Relaxed structures: amorphous SiO2/HfO2 with an oxide layer of 75% Ce and 25% La

Each slab has the added oxide between SiO2 below and HfO2 above. Learned potentials melted, quenched and relaxed it. DFT then relaxed only its middle, for up to 12 steps.

A slab (Ce6Hf24La2O111Si24), relaxed in r2SCAN:
167
Lattice="10.5 0 0 0 10.5 0 0 0 30" pbc="T T F"
O 4.412 6.795 5.466
O 7.144 5.593 5.567
O 6.762 8.245 5.606
O 9.366 8.758 5.614
O 7.743 0.365 5.8
O 1.712 7.989 5.796
O 9.973 4.476 6.049
O 1.966 5.513 6.002
Si 6.051 6.814 5.981
Si 2.872 6.86 6.187
Si 7.913 9.271 6.195
O 7.751 3.126 6.345
Si 8.308 4.665 6.371
Si 0.274 8.526 6.434
O 5.55 1.588 6.476
Si 7.18 1.645 6.675
Si 0.908 4.649 6.908
O 0.64 10.018 6.925
O 3.124 0.401 7.027
O 1.903 3.441 7.431
Si 4.538 0.977 7.594
O 5.881 6.712 7.593
O 10.245 7.582 7.634
O 8.402 5.485 7.768
O 3.268 7.054 7.764
O 7.734 9.245 7.843
Si 1.796 0.036 7.896
O 4.245 4.676 7.969
O 7.498 1.3 8.253
O 0.429 5.288 8.341
Si 3.195 3.532 8.443
Si 4.544 6.226 8.351
Si 9.655 6.299 8.419
O 5.365 10.351 8.444
O 4.045 2.17 8.552
O 1.057 1.199 8.791
Si 6.973 10.341 8.802
O 2.264 9.379 8.942
O 2.633 3.962 9.878
O 4.737 6.471 9.934
O 9.44 6.331 10.015
Si 0.26 1.313 10.193
O 9.777 2.543 10.191
Si 1.556 9.343 10.432
O 7.263 10.138 10.358
O 0.146 10.196 10.528
La 0.75 4.336 10.915
O 1.221 7.863 10.98
O 7.12 6.55 11.104
Si 5.56 6.944 11.229
O 1.306 1.809 11.391
O 5.484 8.534 11.385
O 2.641 10.046 11.398
Si 8.655 6.376 11.453
Si 6.305 9.912 11.646
O 5.084 0.499 11.712
O 8.962 4.952 12.212
O 9.389 7.547 12.271
Si 3.73 0.016 12.444
Si 0.539 7.565 12.463
O 4.999 6.272 12.581
O 1.038 6.101 12.886
Si 1.508 1.993 12.963
O 7.086 9.977 13.031
O 3.167 1.564 13.089
O 4.639 3.762 13.114
O 1.329 3.542 13.229
O 0.905 8.715 13.503
Si 5.371 5.112 13.642
Si 8.505 4.402 13.741
O 6.94 4.81 13.73
O 3.823 9.615 13.736
O 8.838 2.826 13.91
O 0.769 1.053 14.012
Si 4.195 2.535 14.061
O 5.397 1.628 14.541
O 9.242 5.231 14.931
Hf 6.497 10.46 14.882
La 1.127 5.059 15.032
O 4.853 5.586 15.113
O 3.306 3.175 15.242
Ce 1.961 9.475 15.19
Hf 9.701 1.559 15.284
O 7.207 8.484 15.479
O 7.947 0.793 15.862
O 10.339 10.104 15.976
O 5.09 9.755 16.113
O 0.741 7.293 16.151
Ce 5.397 7.574 16.304
O 2.755 0.392 16.401
O 10.185 3.119 16.355
O 3.315 7.763 16.476
Ce 9.246 8.366 16.615
O 6.606 3.878 16.706
Ce 4.471 3.988 16.934
O 2.569 5.161 17.338
Ce 8.454 4.261 17.382
O 7.953 6.658 17.558
Hf 4.059 10.332 17.818
Hf 1.82 7.218 17.916
O 5.474 1.305 18.184
O 3.275 2.717 18.206
O 5.417 6.043 18.432
O 0.049 8.313 18.438
O 5.571 8.897 18.414
O 2.464 9.117 18.461
O 8.139 2.25 18.592
O 0.517 5.621 18.624
O 8.142 9.25 18.61
O 0.459 2.348 18.892
Hf 1.707 3.893 18.91
Hf 7.2 0.535 19.019
Hf 6.915 7.531 19.134
O 8.702 4.444 19.642
O 3.659 0.229 19.935
O 3.076 7.124 19.866
Hf 9.529 2.488 20.143
Ce 4.553 2.247 20.167
O 3.16 4.22 20.237
Hf 9.791 9.168 20.166
O 8.9 0.528 20.313
Hf 4.509 5.771 20.296
Hf 9.946 5.882 20.332
O 8.59 7.403 20.354
Hf 2.613 9.136 20.46
O 6.193 0.701 20.707
O 5.731 3.989 20.711
O 0.966 10.318 20.668
O 0.505 4.042 20.779
O 5.876 7.228 20.808
O 0.695 7.575 20.819
O 4.638 2.182 22.421
O 9.891 2.18 22.397
O 4.637 5.681 22.42
O 9.89 5.679 22.397
O 4.636 9.18 22.421
O 9.89 9.18 22.397
O 1.919 2.174 22.606
O 7.164 2.183 22.605
O 1.918 5.675 22.604
O 7.164 5.68 22.605
O 1.919 9.176 22.607
O 7.162 9.181 22.607
Hf 0.805 0.425 22.885
Hf 6.049 0.432 22.902
Hf 0.805 3.925 22.882
Hf 6.049 3.93 22.903
Hf 0.804 7.426 22.882
Hf 6.049 7.429 22.903
Hf 3.385 2.174 24.004
Hf 8.642 2.18 23.985
Hf 3.384 5.675 24.002
Hf 8.642 5.679 23.985
Hf 3.385 9.175 24.004
Hf 8.64 9.179 23.985
O 2.236 0.424 24.425
O 4.68 0.428 24.377
O 7.493 0.433 24.42
O 9.932 0.429 24.353
O 2.237 3.925 24.42
O 4.68 3.928 24.378
O 7.495 3.932 24.421
O 9.935 3.926 24.353
O 2.237 7.424 24.421
O 4.68 7.426 24.377
O 7.495 7.429 24.419
O 9.934 7.43 24.352

A slab (Ce6Hf24La2O111Si24), relaxed in r2SCAN:
167
Lattice="10.5 0 0 0 10.5 0 0 0 30" pbc="T T F"
O 4.008 6.889 5.493
O 0.987 2.714 5.631
O 1.86 5.415 5.619
O 1.375 8.033 5.676
O 0.278 0.039 5.823
O 5.607 4.732 5.863
O 6.736 7.254 5.877
O 9.162 8.438 6.031
Si 2.464 6.873 6.089
O 5.872 1.86 6.214
Si 5.41 6.345 6.187
Si 0.933 4.253 6.252
Si 0.179 8.973 6.33
O 9.908 4.815 6.358
Si 1.073 1.298 6.482
O 6.916 9.828 6.476
O 2.594 0.757 6.703
Si 6.163 3.413 6.68
O 7.766 3.491 6.699
Si 7.649 8.38 6.668
Si 6.219 0.589 7.211
Si 8.824 4.387 7.498
O 2.664 7.051 7.709
O 1.383 4.031 7.782
O 5.21 6.527 7.785
O 4.829 0.07 7.907
O 0.377 8.959 7.928
O 0.527 1.597 8.012
Si 3.307 0.58 8.158
O 5.564 3.476 8.181
O 8.032 5.595 8.178
O 7.292 1.156 8.323
O 7.77 8.082 8.279
Si 3.836 6.4 8.636
O 9.531 3.603 8.739
O 3.392 2.081 8.781
Si 0.557 3.048 8.761
O 3.46 4.846 8.759
Si 4.21 3.451 9.044
O 2.446 10.055 9.121
Si 8.045 6.835 9.28
Si 0.982 9.314 9.358
O 4.145 7.207 9.974
Ce 7.002 2.271 10.148
O 1.37 7.897 10.064
O 10.176 9.889 10.142
O 0.955 2.851 10.297
O 6.783 6.698 10.288
O 9.34 7.043 10.287
O 4.997 3.214 10.461
O 9.088 1.676 11.007
Si 5.381 7.136 11.007
O 6.739 0.524 11.104
Si 0.343 7.225 11.115
Si 0.121 2.032 11.475
Ce 8.415 9.828 11.557
O 0.911 5.863 11.696
O 5.566 8.594 11.71
O 1.103 0.739 11.833
O 4.951 6.024 12.083
O 0.219 8.452 12.266
O 10.438 3.057 12.713
Si 0.634 9.985 12.798
O 9.633 0.004 13.202
Si 5.79 8.861 13.337
O 7.413 8.809 13.449
Ce 1.515 4.61 13.488
Si 4.866 6.136 13.713
O 4.723 7.78 14.026
O 1.615 9.927 14.069
O 5.269 10.227 14.051
O 7.395 1.419 14.291
O 3.68 5.177 14.25
O 0.4 5.907 14.322
O 6.368 5.886 14.25
O 1.371 2.097 14.653
Ce 9.395 2.147 14.698
Si 5.993 0.964 14.956
O 4.872 2.095 15.019
Si 1.397 0.6 15.259
O 9.237 3.796 15.717
O 8.467 6.392 15.715
O 10.336 0.366 15.778
Si 6.871 6.078 15.808
La 8.988 8.774 16.156
La 3.866 3.565 16.286
O 1.548 4.386 16.335
Hf 10.309 5.475 16.286
O 6.276 0.227 16.396
O 2.47 0.348 16.412
O 6.262 4.698 16.43
Ce 4.182 9.056 16.41
O 6.317 7.472 16.519
O 2.996 7.602 16.618
O 0.21 7.414 16.806
O 2.751 2.44 18.227
O 7.946 9.235 18.187
O 7.963 2.148 18.255
O 5.337 2.242 18.264
O 10.292 5.197 18.263
O 0.194 9.506 18.335
O 0.221 2.244 18.414
O 7.875 5.971 18.397
Hf 1.566 7.718 18.406
O 5.337 9.264 18.388
O 2.753 9.393 18.373
Ce 6.75 4.059 18.539
O 2.375 5.815 18.544
Hf 1.528 0.631 18.633
Hf 6.71 0.565 18.56
O 5.241 5.934 18.57
Hf 1.429 3.997 18.732
Hf 6.626 7.537 18.764
Hf 9.334 2.232 19.89
Hf 4.108 2.345 19.926
Hf 9.287 5.818 19.933
Hf 9.363 9.299 19.885
Hf 3.891 5.854 19.999
Hf 4.053 9.347 20.007
O 8.187 0.472 20.064
O 2.926 0.643 20.124
O 8.272 4.011 20.131
O 0.226 7.472 20.096
O 2.916 7.659 20.133
O 2.928 4.016 20.19
O 8.169 7.624 20.195
O 5.509 0.569 20.303
O 0.257 0.55 20.367
O 0.265 4.026 20.419
O 5.453 3.974 20.39
O 5.454 7.664 20.438
O 9.602 2.303 22.04
O 9.605 5.805 22.037
O 9.601 9.313 22.037
O 4.351 2.3 22.051
O 4.351 5.799 22.051
O 4.347 9.306 22.052
O 1.633 2.304 22.243
O 6.879 2.301 22.245
O 1.634 5.801 22.239
O 6.879 5.804 22.237
O 1.63 9.305 22.244
O 6.877 9.304 22.238
Hf 0.517 0.555 22.525
Hf 5.763 0.552 22.534
Hf 0.519 4.052 22.522
Hf 5.766 4.052 22.531
Hf 0.52 7.553 22.52
Hf 5.765 7.553 22.532
Hf 3.103 2.3 23.637
Hf 8.357 2.302 23.628
Hf 3.102 5.798 23.635
Hf 8.355 5.804 23.622
Hf 3.101 9.302 23.638
Hf 8.354 9.304 23.623
O 4.399 0.552 24.013
O 9.65 0.555 24
O 4.399 4.048 24.007
O 9.65 4.054 23.993
O 4.4 7.551 24.008
O 9.652 7.556 23.99
O 1.955 0.554 24.058
O 7.209 0.551 24.056
O 1.955 4.053 24.058
O 7.21 4.056 24.053
O 1.957 7.55 24.053
O 7.211 7.555 24.051

A slab (Ce6Hf24La2O111Si24), relaxed in r2SCAN:
167
Lattice="10.5 0 0 0 10.5 0 0 0 30" pbc="T T F"
O 7.545 0.778 5.489
O 10.329 0.141 5.605
O 1.851 8.677 5.716
O 4.796 1.503 5.832
O 2.401 5.958 5.934
O 2.276 0.732 5.982
O 6.737 3.185 6.001
Si 8.825 0.057 6.217
Si 6.364 1.635 6.246
O 4.416 7.71 6.218
O 8.548 8.969 6.212
Si 1.202 10.078 6.31
O 6.147 5.694 6.412
Si 2.773 7.508 6.37
O 2.776 3.269 6.492
Si 3.366 1.736 6.599
O 0.393 4.509 6.949
Si 2.027 4.667 6.902
Si 6.69 4.343 7.113
O 9.346 6.672 7.153
Si 5.548 6.995 7.174
Si 8.456 7.984 7.478
O 8.913 0.657 7.749
O 8.212 4.478 7.656
O 6.854 7.806 7.686
O 6.475 1.238 7.828
Si 9.656 5.201 7.764
O 0.888 9.844 7.9
O 2.497 7.604 7.969
O 3.584 1.217 8.115
O 5.593 3.934 8.255
O 2.55 5.073 8.39
O 4.798 6.534 8.534
Si 7.773 1.135 8.811
O 9.142 8.653 8.782
Si 3.217 6.475 8.88
Si 0.05 9.358 9.203
O 8.625 2.575 9.299
O 10.115 5.268 9.311
Si 3.748 1.345 9.695
Si 5.547 3.814 9.923
O 7.435 0.138 10.033
Si 9.604 3.744 9.995
O 4.266 2.837 10.099
O 0.842 8.276 10.064
O 10.234 0.137 10.163
O 0.522 3.038 10.205
O 4.526 10.493 10.165
O 2.878 6.687 10.428
O 2.352 1.253 10.475
O 5.577 5.273 10.67
O 6.601 2.933 10.797
O 5.118 7.972 10.89
Si 1.903 7.771 11.13
Si 1.497 2.363 11.277
Si 4.367 9.358 11.305
O 8.871 4.058 11.421
O 2.801 9.06 11.645
Si 9.85 0.525 11.689
Si 5.673 6.592 11.69
Si 7.791 2.934 11.904
O 8.551 1.487 11.963
Ce 7.361 9.422 12.009
O 7.114 7.218 12.148
O 2.276 3.332 12.221
O 0.621 1.352 12.273
O 1.214 7.101 12.374
O 9.503 9.669 12.48
O 5.16 9.859 12.612
O 4.915 6.144 13.038
O 7.111 3.184 13.339
La 3.837 3.947 13.69
O 4.03 1.362 13.899
Ce 2.124 0.255 13.964
Si 1.355 7.151 13.987
O 7.26 10.127 14.1
O 2.186 5.823 14.434
O 10.336 7.268 14.532
O 2.093 8.501 14.517
Hf 5.329 10.467 14.77
O 0.38 0.366 14.886
Si 7.133 3.702 14.92
O 7.905 5.138 14.91
O 5.629 4.225 15.241
Ce 6.044 6.738 15.164
O 5.11 8.539 15.162
Ce 9.192 9.54 15.563
O 0.061 4.444 15.722
O 8.036 7.718 15.682
O 2.869 3.352 15.795
O 3.292 10.401 15.833
O 7.714 2.591 15.913
Hf 9.445 6.035 15.875
Hf 1.841 4.984 16.309
O 5.739 0.93 16.463
O 3.268 6.506 16.86
O 0.662 6.66 17.042
Ce 2.255 8.68 16.978
O 0.082 9.103 17
La 3.65 1.778 17.29
O 6.057 6.629 17.308
Hf 7.236 1.722 17.706
O 8.22 10.399 17.659
O 8.944 5.798 17.843
O 2 0.229 18.212
O 1.941 4.628 18.354
O 3.982 8.542 18.424
O 7.973 3.544 18.453
O 4.944 4.645 18.635
Hf 3.67 6.349 18.799
O 5.56 1.974 18.882
Ce 7.03 5.828 18.857
Hf 0.007 6.6 18.963
O 1.885 7.182 19.354
O 9.051 7.845 19.448
Hf 8.62 9.803 19.59
O 8.166 1.362 19.737
O 2.995 2.325 19.873
Hf 1.642 0.632 20.035
O 0.289 2.336 19.95
O 5.295 7.014 19.976
Hf 4.95 3.4 20.141
Hf 1.625 3.86 20.12
Hf 4.94 8.95 20.149
Hf 8.818 3.114 20.157
O 10.294 4.937 20.399
O 6.755 9.725 20.418
O 10.385 10.208 20.531
O 6.839 4.324 20.632
O 3.374 4.84 20.657
O 3.333 10.121 20.675
O 1.568 3.495 22.288
O 5.069 3.494 22.285
O 8.571 3.496 22.283
O 1.561 8.746 22.28
O 5.07 8.744 22.28
O 8.58 8.746 22.28
O 1.568 0.773 22.474
O 5.069 0.77 22.476
O 8.571 0.773 22.471
O 1.566 6.02 22.476
O 5.067 6.019 22.477
O 8.568 6.022 22.472
Hf 3.315 4.905 22.77
Hf 6.819 4.906 22.767
Hf 10.316 4.903 22.768
Hf 3.316 10.159 22.763
Hf 6.821 10.157 22.762
Hf 10.319 10.154 22.765
Hf 1.568 2.239 23.87
Hf 5.069 2.241 23.867
Hf 8.571 2.24 23.865
Hf 1.565 7.493 23.864
Hf 5.068 7.492 23.864
Hf 8.57 7.492 23.863
O 3.318 3.534 24.243
O 6.82 3.534 24.238
O 10.314 3.532 24.241
O 3.314 8.785 24.232
O 6.821 8.784 24.232
O 10.319 8.783 24.243
O 3.318 1.093 24.291
O 6.82 1.092 24.29
O 10.319 1.089 24.293
O 3.317 6.345 24.292
O 6.819 6.344 24.29
O 10.316 6.34 24.292

A slab (Ce6Hf24La2O111Si24), relaxed in r2SCAN:
167
Lattice="10.5 0 0 0 10.5 0 0 0 29" pbc="T T F"
O 3.939 5.173 5.097
O 6.318 6.711 5.074
O 1.421 1.264 5.328
O 8.316 8.392 5.253
O 9.181 1.003 5.394
O 1.202 4.577 5.393
O 3.978 0.631 5.529
O 0.269 9.429 5.529
O 8.992 4.563 5.591
O 10.44 6.802 5.6
O 5.67 9.144 5.561
O 6.534 1.057 5.753
Si 5.37 5.598 5.766
Si 6.825 8.054 5.836
Si 0.126 0.5 5.912
O 6.305 4.277 5.922
Si 2.709 4.539 5.985
Si 9.786 8.22 5.959
Si 10.389 5.257 6.073
Si 5.329 0.082 6.203
Si 2.78 1.459 6.197
O 3.137 3.019 6.282
Si 7.97 1.132 6.476
Si 7.769 4.099 6.581
O 8.038 2.604 7.111
O 4.993 6.322 7.167
O 2.613 5.385 7.369
O 0.086 0.824 7.524
O 7.034 8.044 7.465
O 9.595 8.329 7.575
O 8.042 10.459 7.588
O 2.591 0.856 7.698
O 10.423 5.112 7.708
O 5.168 0.045 7.826
O 7.86 4.992 7.93
Si 3.793 6.082 8.21
Si 8.206 8.943 8.153
Si 1.27 0.757 8.625
O 3.122 7.494 8.698
Si 9.235 4.966 8.8
O 1.326 9.68 9.103
O 4.341 5.157 9.395
Si 4.966 10.48 9.432
O 9.569 3.599 9.604
Si 2.472 8.662 9.644
O 8.516 9.054 9.715
O 0.907 1.71 9.848
O 9.106 6.129 9.943
O 4.812 1.51 9.97
O 3.689 9.682 9.955
O 6.145 9.691 10.239
O 6.743 5.409 10.602
Si 10.473 2.783 10.658
Si 5.162 5.21 10.79
Si 7.491 9.142 10.939
O 1.956 7.983 11.014
Si 8.048 6.152 11.197
Si 4.662 2.187 11.431
O 1.116 3.677 11.433
O 4.993 3.746 11.438
O 7.557 7.67 11.607
O 4.54 6.399 11.668
O 9.582 2.249 11.878
O 3.176 2.028 12.08
O 7.91 10.25 12.072
O 5.769 1.459 12.359
O 8.643 5.362 12.489
Si 2.035 3.055 12.634
Ce 2.889 7.169 12.724
Si 7.024 0.734 13.03
O 2.684 4.415 13.213
Ce 9.248 3.685 13.719
O 7.981 1.808 13.789
O 1.136 2.357 13.801
O 3.423 8.683 14.009
O 0.221 8.802 14.111
Ce 10.086 0.136 14.178
O 6.505 10.395 14.287
O 4.45 5.62 14.48
Si 2.973 5.017 14.73
O 1.935 6.285 14.731
O 7.841 4.066 15.278
O 6.787 7.519 15.319
Ce 5.245 8.991 15.431
O 1.346 0.348 15.548
O 10.357 3.451 15.775
O 2.721 3.86 15.807
Ce 6.215 5.626 15.832
La 6.564 1.883 15.938
La 1.76 8.417 15.887
O 9.102 0.345 16.009
Hf 1.495 2.26 16.081
O 4.621 0.394 16.266
O 5.294 3.76 16.397
O 4.091 7.447 16.372
O 0.294 1.942 17.818
O 8.084 2.032 17.8
O 2.85 2.095 17.753
Ce 9.362 3.949 17.767
O 8.056 5.827 17.757
O 0.182 5.822 17.942
O 0.192 8.966 17.873
O 5.439 5.716 18.048
O 8.164 9.04 17.989
O 2.859 9.131 17.977
O 5.422 9.087 18.033
Hf 9.307 0.267 18.089
O 2.962 5.589 18.062
O 5.415 2.014 18.192
Hf 4.157 3.873 18.18
Hf 4.142 0.333 18.293
Hf 4.066 7.353 18.402
Hf 9.308 7.384 18.421
Hf 1.49 2.102 19.512
Hf 1.51 5.551 19.506
Hf 1.466 9.146 19.529
Hf 6.761 9.118 19.549
Hf 6.831 2.124 19.575
O 7.881 3.901 19.556
Hf 6.775 5.619 19.552
O 2.622 0.404 19.734
O 7.9 0.375 19.659
O 2.647 3.764 19.693
O 0.121 3.839 19.837
O 2.549 7.377 19.784
O 0.063 0.313 19.873
O 5.348 3.913 19.93
O 7.895 7.333 19.863
O 5.363 0.274 20.004
O 0.055 7.405 20.009
O 5.368 7.371 20.013
O 1.233 2.097 21.639
O 6.484 2.098 21.642
O 1.234 5.606 21.637
O 6.484 5.603 21.641
O 1.236 9.104 21.638
O 6.484 9.104 21.641
O 3.957 2.107 21.835
O 9.206 2.108 21.835
O 3.957 5.606 21.836
O 9.205 5.607 21.833
O 3.957 9.106 21.834
O 9.208 9.105 21.834
Hf 5.072 0.356 22.124
Hf 10.322 0.357 22.122
Hf 5.071 3.857 22.128
Hf 10.32 3.858 22.124
Hf 5.072 7.358 22.125
Hf 10.322 7.356 22.122
Hf 2.486 2.103 23.224
Hf 7.736 2.104 23.226
Hf 2.485 5.605 23.223
Hf 7.737 5.605 23.226
Hf 2.486 9.105 23.223
Hf 7.738 9.105 23.225
O 1.193 0.356 23.595
O 3.633 0.356 23.648
O 6.444 0.357 23.597
O 8.885 0.355 23.648
O 1.193 3.858 23.593
O 6.443 3.855 23.599
O 1.192 7.358 23.595
O 3.634 7.355 23.649
O 6.443 7.359 23.597
O 8.885 7.354 23.649
O 3.634 3.855 23.651
O 8.884 3.857 23.651

A slab (Ce6Hf24La2O111Si24), relaxed in r2SCAN:
167
Lattice="10.5 0 0 0 10.5 0 0 0 30" pbc="T T F"
O 1.486 5.811 5.417
O 1.448 0.438 5.71
O 2.027 2.975 5.673
O 0.643 8.482 5.773
O 9.312 0.175 6.091
O 3.98 1.221 6.088
Si 1.259 4.335 6.13
O 10.128 4.132 6.17
O 6.756 0.891 6.254
Si 1.515 7.2 6.326
O 5.111 9.277 6.334
Si 0.287 9.986 6.333
Si 2.407 1.551 6.406
O 3.102 7.544 6.54
Si 5.26 0.381 6.659
Si 8.188 0.898 7.066
Si 4.492 8.036 7.218
O 7.865 5.227 7.346
O 8.543 2.497 7.392
Si 9.067 4.085 7.425
O 5.612 6.841 7.413
O 1.867 4.511 7.633
O 0.76 6.857 7.732
O 2.063 1.444 8.037
O 0.387 9.993 7.956
Si 6.961 6.324 8.212
O 5.217 0.581 8.259
O 8.077 10.421 8.411
Si 0.943 5.465 8.553
O 7.754 7.709 8.645
O 10.018 4.666 8.676
O 4.125 8.691 8.674
Si 0.948 0.635 8.957
O 10.208 1.644 9.359
Si 7.781 9.177 9.39
Si 4.861 9.972 9.367
O 6.604 5.473 9.608
O 1.617 5.808 9.974
O 6.262 9.37 9.992
O 8.585 3.653 10.253
O 1.385 10.482 10.31
Si 9.392 2.268 10.611
O 8.833 9.225 10.607
O 3.906 10.313 10.592
Si 7.184 4.329 10.693
O 6.2 3.062 10.999
O 2.255 8.18 11.08
O 8.17 1.395 11.249
Si 2.495 9.762 11.204
Si 2.181 6.569 11.304
O 0.021 2.486 11.743
O 3.703 6.146 11.668
O 3.263 2.684 11.756
Ce 5.771 6.834 11.964
Si 6.879 2.006 12.069
O 7.235 5.119 12.082
Si 8.669 8.935 12.22
O 5.694 0.87 12.307
O 7.764 7.604 12.267
O 1.039 6.291 12.449
O 2.379 10.34 12.692
O 5.25 8.733 12.904
O 10.095 9.053 12.957
O 7.701 10.037 12.996
Si 6.083 10.054 13.228
Ce 3.611 1.946 13.342
Si 0.028 2.709 13.34
O 7.209 2.602 13.533
O 10.026 4.287 13.486
Si 0.346 5.729 13.791
O 1.481 2.644 14.03
O 9.746 1.486 14.074
O 5.722 6.011 14.062
Ce 0.84 10.136 14.38
O 9.649 6.56 14.51
O 3.735 4.038 14.624
La 7.832 4.741 14.658
O 5.888 10.432 14.787
O 1.486 5.484 14.884
O 2.649 0.461 15.09
Si 4.716 5.213 15.078
O 7.914 8.718 15.294
Ce 8.04 0.604 15.472
O 4.001 6.484 15.817
O 9.841 10.055 15.992
Ce 1.811 3.759 16.073
O 5.815 4.553 16.061
O 0.993 8.138 16.066
La 5.893 8.166 16.063
O 10.127 3.63 16.202
Hf 9.406 7.825 16.185
O 4.604 1.913 16.476
O 7.995 6.414 16.687
O 7.761 2.832 16.759
O 3.787 9.071 16.833
Hf 2.604 7.348 16.918
Hf 3.346 0.54 16.951
O 1.625 1.7 17.188
O 7.247 10.495 17.364
Si 9.203 3.223 17.486
O 1.868 5.495 17.498
Hf 5.745 3.123 17.575
O 9.745 1.936 18.308
O 9.239 4.564 18.444
O 6.475 7.929 18.398
O 9.182 8.014 18.456
O 4.143 4.189 18.571
O 6.762 4.529 18.675
Hf 7.738 6.25 18.826
O 3.373 7.258 18.782
O 3.066 0.808 18.974
Hf 1.015 1.361 19.095
Hf 7.552 9.526 19.056
O 5.82 2.014 19.279
Hf 2.47 5.255 19.422
O 0.653 9.905 19.57
O 1.234 3.462 19.719
O 0.889 6.36 20.052
O 5.902 9.746 20.077
Hf 4.722 7.872 20.247
Hf 10.33 8.197 20.245
O 6.215 6.393 20.322
Hf 4.533 0.841 20.366
Ce 5.513 4.265 20.449
Hf 9.964 4.364 20.382
O 8.857 6.155 20.616
O 8.706 9.358 20.718
O 3.834 2.684 20.919
O 8.77 2.955 20.854
O 3.71 6.001 20.867
O 3.59 9.498 20.875
O 4.828 0.905 22.476
O 10.075 0.914 22.464
O 4.832 4.407 22.474
O 10.077 4.412 22.468
O 4.832 7.9 22.479
O 10.079 7.909 22.469
O 2.301 0.9 22.66
O 7.547 0.915 22.668
O 2.302 4.399 22.662
O 7.55 4.417 22.673
O 2.306 7.899 22.667
O 7.55 7.912 22.671
Hf 3.418 2.652 22.954
Hf 8.663 2.664 22.953
Hf 3.42 6.148 22.957
Hf 8.665 6.163 22.957
Hf 3.418 9.651 22.959
Hf 8.663 9.664 22.951
Hf 0.828 0.902 24.048
Hf 6.079 0.91 24.062
Hf 0.829 4.4 24.052
Hf 6.079 4.41 24.064
Hf 0.83 7.901 24.053
Hf 6.081 7.907 24.066
O 4.785 2.659 24.431
O 10.036 2.66 24.424
O 4.782 6.152 24.439
O 10.033 6.158 24.43
O 4.782 9.657 24.438
O 10.032 9.664 24.422
O 1.977 2.649 24.475
O 7.228 2.661 24.484
O 1.974 6.147 24.476
O 7.227 6.163 24.49
O 1.973 9.65 24.476
O 7.225 9.661 24.481
